Relaxed structures from a DFT study of these cases:
- bis(acetylacetonato)dicarbonylruthenium adsorbed on amorphous MoO3 with 4.1 OH per nm² (a model of molybdenum's native oxide)
- the reaction O-H* + Ru(acac)2(CO)2 → O-Ru(acac)(CO)2* + Hacac (Ru(acac)2(CO)2 = bis(acetylacetonato)dicarbonylruthenium) on amorphous MoO3 with 4.1 OH per nm² (a model of molybdenum's native oxide)
- the reaction Ru(acac)2(CO)2 → Ru(acac)2(CO)* + CO (Ru(acac)2(CO)2 = bis(acetylacetonato)dicarbonylruthenium) on amorphous MoO3 with 4.1 OH per nm² (a model of molybdenum's native oxide)

They can include metastable forms and reference structures, such as a clean host or a free molecule. Learned potentials proposed many of the starting structures, and made any amorphous part.

A slab (C7H12Mo24O79Ru), relaxed in r2SCAN+rVV10 with the first 43 atoms held:
123
Lattice="13 0 0 -6.5 11.2583 0 0 0 35" pbc="T T F"
O -2.15 4.494 6
O -0.95 9.185 7.229
O 8.567 1.091 7.396
Mo -2.117 4.834 7.626
O -1.539 6.527 7.747
O 6.435 5.624 7.984
O 9.152 5.327 8.115
O -0.499 4.086 8.322
O 10.257 3.019 8.43
O 5.812 8.746 8.506
O 2.169 2.164 8.592
O 3.189 4.625 8.637
Mo -1.074 8.255 8.609
O 0.763 7.199 8.722
Mo 8.962 1.84 8.828
O 2.924 8.847 8.979
O 7.749 3.328 9.081
Mo 7.602 5.463 9.164
O -2.623 8.65 9.317
O 4.824 2.537 9.488
Mo 2.947 3.269 9.6
O 0.022 9.267 9.84
O 9.829 0.616 9.915
O -0.38 1.605 9.937
O 7.693 7.056 9.885
Mo 1.635 8.255 9.87
Mo -0.29 3.282 9.985
O -5.095 9.765 10.029
O 7.378 1.193 10.089
Mo 6.277 8.704 10.109
O -2.503 11.09 10.23
Mo 6.331 2.698 10.397
O 1.331 3.843 10.587
O 6.424 4.612 10.554
O -1.199 6.78 10.633
O 5.244 7.024 10.683
O 5.21 9.742 10.908
Mo -3.538 9.984 10.949
O 9.081 5.018 10.977
O -1.529 3.874 11.064
O 2.178 7.141 11.236
O 3.85 4.557 11.278
O 2.118 9.838 11.312
O 3.055 2.053 11.438
Mo 9.027 0.251 11.619
O 9.082 2.45 11.701
Mo 4.906 5.763 11.881
O -2.708 8.59 11.978
O 5.979 2.447 12.059
Mo 9.67 4.04 12.283
Mo -1.511 7.225 12.259
O 7.136 8.298 12.336
O -4.083 10.917 12.34
O 10.327 0.191 12.656
O 0.155 7.721 12.776
O 7.547 0.516 12.857
O -2.138 5.735 12.938
O 0.915 2.164 13.047
Mo 2.789 1.713 13.127
O 6.138 5.129 13.079
O 3.918 6.657 13.077
Mo 1.945 7.036 13.216
O 11.089 3.067 13.521
O 4.596 0.692 13.586
O 8.602 4.378 13.62
O 1.481 5.537 13.826
O 3.446 3.076 13.86
Mo 6.295 1.172 13.986
Mo 7.086 8.387 14.075
Mo -0.507 2.253 14.24
O -1.886 7.982 14.435
O 2.196 8.133 14.499
O 6.546 2.871 14.636
O 5.659 9.205 14.644
O 12.057 0.644 14.739
O 7.213 6.705 14.8
O -4.503 9.17 14.756
O 2.197 0.773 14.864
Mo 6.712 4.756 14.886
H -2.205 10.694 14.899
H 2.889 9.523 15.056
O 6.594 0.262 15.361
O 3.281 10.375 15.372
O -0.064 3.12 15.644
O 5.271 4.993 15.68
H 8.528 6.836 15.764
O -2.427 10.353 15.791
Mo -2.471 8.351 16.014
H -1.069 4.319 16.248
O 7.915 4.669 16.278
O -3.656 6.851 16.326
Mo 4.876 10.51 16.28
O -1.747 5.024 16.406
Mo -4.341 11.069 16.382
O -6.063 10.736 16.619
O -1.214 8.021 17.056
Mo 9.615 4.746 17.204
O 10.984 0.621 17.282
O 4.875 9.172 17.304
O -3.818 9.32 17.366
O 2.58 0.911 17.575
O 9.661 3.048 17.587
H -4.539 8.796 17.73
H 1.351 3.486 17.841
O 9.539 5.483 18.712
O -1 2.76 18.771
O 7.713 0.061 18.938
C 8.678 0.669 18.928
Ru 10.283 1.659 18.921
C 1.25 3.353 18.921
C 0.146 2.38 19.181
H 2.2 3.019 19.328
H 0.977 4.323 19.34
C 0.407 1.161 19.82
O 11.205 0.224 19.998
H 1.439 0.953 20.059
C 12.476 0.182 20.163
H 6.14 9.33 20.163
C 9.729 2.59 20.426
C 6.439 10.165 20.801
H -5.484 10.15 20.949
O 9.399 3.137 21.373
H 5.936 10.029 21.759

A slab (C11H20Mo24O80Ru), relaxed in r2SCAN+rVV10 with the first 43 atoms held:
136
Lattice="13 0 0 -6.5 11.2583 0 0 0 35" pbc="T T F"
O -2.151 4.494 6
O -0.95 9.185 7.228
O 8.567 1.091 7.396
Mo -2.117 4.834 7.626
O -1.539 6.527 7.747
O 6.435 5.624 7.984
O 9.152 5.327 8.115
O -0.499 4.087 8.322
O 10.257 3.019 8.429
O 5.813 8.746 8.506
O 2.169 2.164 8.592
O 3.189 4.625 8.637
Mo -1.074 8.255 8.609
O 0.763 7.199 8.722
Mo 8.963 1.84 8.828
O 2.924 8.847 8.979
O 7.749 3.328 9.081
Mo 7.602 5.463 9.164
O -2.623 8.65 9.317
O 4.824 2.537 9.488
Mo 2.947 3.269 9.6
O 0.022 9.267 9.84
O 9.829 0.616 9.915
O -0.38 1.605 9.936
O 7.693 7.056 9.885
Mo 1.635 8.255 9.87
Mo -0.291 3.282 9.985
O -5.095 9.765 10.029
O 7.378 1.193 10.089
Mo 6.277 8.704 10.109
O -2.503 11.09 10.23
Mo 6.331 2.698 10.397
O 1.331 3.843 10.587
O 6.424 4.612 10.554
O -1.199 6.78 10.633
O 5.244 7.024 10.683
O 5.21 9.742 10.908
Mo -3.538 9.984 10.949
O 9.081 5.018 10.977
O -1.529 3.874 11.064
O 2.178 7.141 11.236
O 3.85 4.557 11.278
O 2.118 9.838 11.312
O 3.037 2.055 11.456
Mo 9.031 0.248 11.622
O 9.084 2.452 11.7
Mo 4.908 5.762 11.885
O -2.708 8.593 11.981
O 5.972 2.44 12.055
Mo 9.677 4.04 12.274
Mo -1.507 7.232 12.258
O -4.089 10.897 12.348
O 7.119 8.277 12.376
O 10.337 0.198 12.659
O 7.55 0.513 12.844
O 0.156 7.736 12.773
O -2.14 5.746 12.935
O 0.844 2.011 13.027
Mo 2.76 1.685 13.138
O 6.147 5.15 13.076
O 3.908 6.656 13.086
Mo 1.946 7.035 13.216
O 11.104 3.102 13.492
O 4.564 0.727 13.597
O 8.616 4.386 13.621
O 1.453 5.531 13.794
O 3.309 3.081 13.9
Mo 6.29 1.154 13.981
Mo 7.096 8.357 14.114
Mo -0.526 2.269 14.243
O -1.889 7.994 14.458
O 2.166 8.113 14.525
O 6.586 2.824 14.625
O 5.681 9.205 14.715
O -4.48 9.129 14.774
O 2.17 0.735 14.897
O 11.939 0.747 14.939
Mo 6.757 4.735 14.877
O 7.21 6.695 14.869
H -2.217 10.697 14.948
H 2.844 9.477 15.101
O 6.572 0.192 15.331
O 3.332 10.31 15.341
O 0.067 3.251 15.501
O 5.306 4.918 15.673
H -0.869 4.679 15.817
O -2.444 10.354 15.835
H 8.505 6.842 15.937
H 2.602 4.715 15.993
O -1.593 5.313 16.021
Mo -2.464 8.338 16.043
O 8.013 4.603 16.241
Mo 4.898 10.47 16.261
O -3.63 6.832 16.411
Mo -4.365 11.046 16.418
O 10.234 2.914 16.566
O -6.089 10.637 16.625
Mo 9.869 4.574 16.79
H 1.262 5.477 16.855
C 2.187 4.918 16.985
H 10.766 1.445 17.15
O -1.181 8.057 17.072
O 4.73 9.19 17.426
O -3.807 9.309 17.405
O 10.995 0.535 17.472
H 1.994 3.952 17.453
O 2.477 0.913 17.611
H 0.274 10.396 17.558
O 2.999 6.985 17.744
C 3.164 5.726 17.773
H -4.506 8.789 17.818
H 4.225 3.986 18.369
C 4.215 5.065 18.44
O 9.896 4.83 18.454
C 0.24 10.305 18.644
O 2.436 9.53 18.678
C 5.32 5.672 19.029
Ru 4.005 8.28 18.975
H -0.767 10.043 18.961
H 7.008 0.024 19.054
H 7.402 5.217 19.098
C 1.257 9.306 19.096
H 6.353 3.788 19.234
O 5.487 6.933 19.213
C 6.466 4.835 19.508
C 0.886 8.257 19.953
C 4.859 9.461 20.132
H -0.163 8.17 20.195
O 3.033 7.345 20.44
H 6.541 4.918 20.595
C 1.756 7.367 20.576
O 5.405 10.163 20.855
H 1.449 5.341 21.114
C 1.232 6.332 21.522
H 0.162 6.428 21.681
H 1.758 6.407 22.475

A slab (C11H20Mo24O80Ru), relaxed in r2SCAN+rVV10 with the first 43 atoms held:
136
Lattice="13 0 0 -6.5 11.2583 0 0 0 35" pbc="T T F"
O -2.151 4.494 6
O -0.95 9.185 7.228
O 8.567 1.091 7.396
Mo -2.117 4.834 7.626
O -1.539 6.527 7.747
O 6.435 5.624 7.984
O 9.152 5.327 8.115
O -0.499 4.087 8.322
O 10.257 3.019 8.429
O 5.813 8.746 8.506
O 2.169 2.164 8.592
O 3.189 4.625 8.637
Mo -1.074 8.255 8.609
O 0.763 7.199 8.722
Mo 8.963 1.84 8.828
O 2.924 8.847 8.979
O 7.749 3.328 9.081
Mo 7.602 5.463 9.164
O -2.623 8.65 9.317
O 4.824 2.537 9.488
Mo 2.947 3.269 9.6
O 0.022 9.267 9.84
O 9.829 0.616 9.915
O -0.38 1.605 9.936
O 7.693 7.056 9.885
Mo 1.635 8.255 9.87
Mo -0.291 3.282 9.985
O -5.095 9.765 10.029
O 7.378 1.193 10.089
Mo 6.277 8.704 10.109
O -2.503 11.09 10.23
Mo 6.331 2.698 10.397
O 1.331 3.843 10.587
O 6.424 4.612 10.554
O -1.199 6.78 10.633
O 5.244 7.024 10.683
O 5.21 9.742 10.908
Mo -3.538 9.984 10.949
O 9.081 5.018 10.977
O -1.529 3.874 11.064
O 2.178 7.141 11.236
O 3.85 4.557 11.278
O 2.118 9.838 11.312
O 3.049 2.055 11.458
Mo 9.035 0.247 11.625
O 9.102 2.451 11.696
Mo 4.903 5.767 11.894
O -2.715 8.585 11.981
O 5.97 2.429 12.052
Mo 9.681 4.042 12.271
Mo -1.506 7.231 12.257
O -4.088 10.894 12.35
O 7.12 8.297 12.421
O 10.334 0.188 12.673
O 7.565 0.522 12.836
O 0.151 7.759 12.765
O -2.124 5.735 12.937
O 0.844 1.976 13.009
Mo 2.785 1.691 13.135
O 6.127 5.173 13.067
O 3.891 6.676 13.097
Mo 1.959 7.079 13.21
O 11.112 3.062 13.506
O 4.53 0.762 13.627
O 8.61 4.382 13.608
O 1.441 5.6 13.825
O 3.255 3.118 13.891
Mo 6.299 1.147 13.989
Mo -0.515 2.217 14.227
Mo 7.086 8.371 14.154
O -1.909 7.999 14.465
O 2.181 8.207 14.489
O 6.621 2.761 14.644
O -4.491 9.151 14.811
O 5.666 9.233 14.763
O 11.963 0.675 14.922
O 2.147 0.754 14.922
Mo 6.775 4.75 14.891
O 7.209 6.722 14.913
H -2.215 10.725 14.964
H 2.859 9.461 15.06
O 6.561 0.122 15.303
O 0.08 3.198 15.484
O 3.322 10.265 15.466
O 5.341 4.854 15.728
H -0.909 4.633 15.793
O -2.453 10.372 15.846
H 2.576 4.748 15.97
O -1.622 5.266 16.023
H 8.523 6.835 15.976
Mo -2.471 8.349 16.054
O 8.115 4.541 16.271
Mo 4.914 10.478 16.298
Mo -4.355 11.073 16.435
O -3.618 6.859 16.461
O 10.309 2.849 16.749
H 1.247 5.699 16.655
O -6.082 10.666 16.685
Mo 9.873 4.527 16.868
C 2.096 5.064 16.901
O -1.173 8.078 17.074
H 10.707 1.562 17.15
O 10.978 0.574 17.391
H 1.768 4.153 17.403
O -3.796 9.338 17.433
H 0.386 10.34 17.387
O 4.847 9.173 17.457
O 2.513 0.942 17.622
C 3.08 5.806 17.735
O 2.984 7.072 17.742
H -4.505 8.809 17.814
H 4.056 4.003 18.295
C 4.085 5.078 18.411
O 9.866 4.892 18.517
C 0.348 10.345 18.479
H 7.169 0.079 18.798
O 2.536 9.604 18.794
H -0.673 10.154 18.799
H 7.268 5.074 18.909
C 5.216 5.622 18.995
Ru 4.01 8.271 19.033
C 1.306 9.331 19.001
H 6.171 3.704 19.179
O 5.423 6.882 19.213
C 6.355 4.749 19.413
C 0.858 8.204 19.71
H -0.21 8.07 19.798
C 4.971 9.373 20.203
C 1.675 7.324 20.41
O 2.964 7.372 20.447
H 6.529 4.864 20.485
H 1.414 5.271 20.847
O 5.609 10.015 20.9
C 1.087 6.234 21.247
H 0.001 6.27 21.256
H 1.471 6.304 22.265

A slab (C11H20Mo24O80Ru), relaxed in r2SCAN+rVV10 with the first 43 atoms held:
136
Lattice="13 0 0 -6.5 11.2583 0 0 0 35" pbc="T T F"
O -2.15 4.494 6
O -0.95 9.185 7.229
O 8.567 1.091 7.396
Mo -2.117 4.834 7.626
O -1.539 6.527 7.747
O 6.435 5.624 7.984
O 9.152 5.327 8.115
O -0.499 4.086 8.322
O 10.257 3.019 8.43
O 5.812 8.746 8.506
O 2.169 2.164 8.592
O 3.189 4.625 8.637
Mo -1.074 8.255 8.609
O 0.763 7.199 8.722
Mo 8.962 1.84 8.828
O 2.924 8.847 8.979
O 7.749 3.328 9.081
Mo 7.602 5.463 9.164
O -2.623 8.65 9.317
O 4.824 2.537 9.488
Mo 2.947 3.269 9.6
O 0.022 9.267 9.84
O 9.829 0.616 9.915
O -0.38 1.605 9.937
O 7.693 7.056 9.885
Mo 1.635 8.255 9.87
Mo -0.29 3.282 9.985
O -5.095 9.765 10.029
O 7.378 1.193 10.089
Mo 6.277 8.704 10.109
O -2.503 11.09 10.23
Mo 6.331 2.698 10.397
O 1.331 3.843 10.587
O 6.424 4.612 10.554
O -1.199 6.78 10.633
O 5.244 7.024 10.683
O 5.21 9.742 10.908
Mo -3.538 9.984 10.949
O 9.081 5.018 10.977
O -1.529 3.874 11.064
O 2.178 7.141 11.236
O 3.85 4.557 11.278
O 2.118 9.838 11.312
O 3.049 2.055 11.458
Mo 9.037 0.246 11.626
O 9.102 2.452 11.697
Mo 4.903 5.767 11.894
O -2.714 8.584 11.98
O 5.97 2.429 12.052
Mo 9.682 4.043 12.271
Mo -1.506 7.232 12.257
O 7.121 8.297 12.421
O -4.087 10.894 12.35
O 10.335 0.187 12.675
O 7.565 0.521 12.836
O 0.151 7.76 12.764
O -2.123 5.736 12.937
O 0.844 1.976 13.009
Mo 2.786 1.692 13.135
O 6.127 5.174 13.066
O 3.891 6.676 13.097
Mo 1.959 7.08 13.21
O 11.113 3.062 13.506
O 4.53 0.763 13.628
O 8.61 4.384 13.608
O 1.441 5.601 13.826
O 3.254 3.12 13.89
Mo 6.3 1.146 13.989
Mo -0.514 2.217 14.227
Mo 7.087 8.371 14.155
O -1.909 8 14.465
O 2.181 8.209 14.488
O 6.625 2.76 14.644
O -4.491 9.153 14.811
O 5.666 9.232 14.764
O 11.964 0.675 14.922
O 2.147 0.755 14.922
Mo 6.78 4.75 14.89
O 7.213 6.722 14.913
H -2.214 10.726 14.964
H 2.859 9.463 15.06
O 6.562 0.122 15.304
O 0.081 3.199 15.483
O 3.323 10.266 15.466
O 5.346 4.852 15.727
H -0.906 4.633 15.793
O -2.452 10.373 15.846
H 2.575 4.75 15.969
O -1.619 5.267 16.025
H 8.525 6.836 15.977
Mo -2.469 8.35 16.054
O 8.119 4.541 16.271
Mo 4.915 10.478 16.298
Mo -4.355 11.073 16.435
O -3.616 6.86 16.462
O 10.313 2.849 16.749
H 1.247 5.701 16.657
O -6.082 10.666 16.685
Mo 9.877 4.527 16.868
C 2.097 5.066 16.902
O -1.17 8.079 17.073
H 10.709 1.562 17.151
O 10.979 0.574 17.392
H 1.769 4.154 17.404
O -3.794 9.339 17.433
H 0.387 10.341 17.392
O 4.847 9.174 17.457
O 2.513 0.942 17.622
C 3.082 5.807 17.734
O 2.985 7.074 17.742
H -4.503 8.809 17.814
H 4.06 4.005 18.29
C 4.089 5.079 18.407
O 9.869 4.892 18.518
C 0.347 10.342 18.484
H 7.166 0.076 18.808
O 2.536 9.603 18.797
H -0.674 10.148 18.803
H 7.277 5.092 18.92
C 5.221 5.624 18.99
Ru 4.012 8.271 19.034
C 1.307 9.329 19.004
H 6.187 3.709 19.15
O 5.426 6.883 19.212
C 6.361 4.751 19.405
C 0.86 8.2 19.711
H -0.207 8.064 19.799
C 4.972 9.376 20.203
C 1.678 7.32 20.411
O 2.968 7.371 20.448
H 6.52 4.846 20.481
H 1.428 5.267 20.85
O 5.608 10.019 20.9
C 1.092 6.229 21.246
H 0.006 6.258 21.249
H 1.47 6.303 22.266
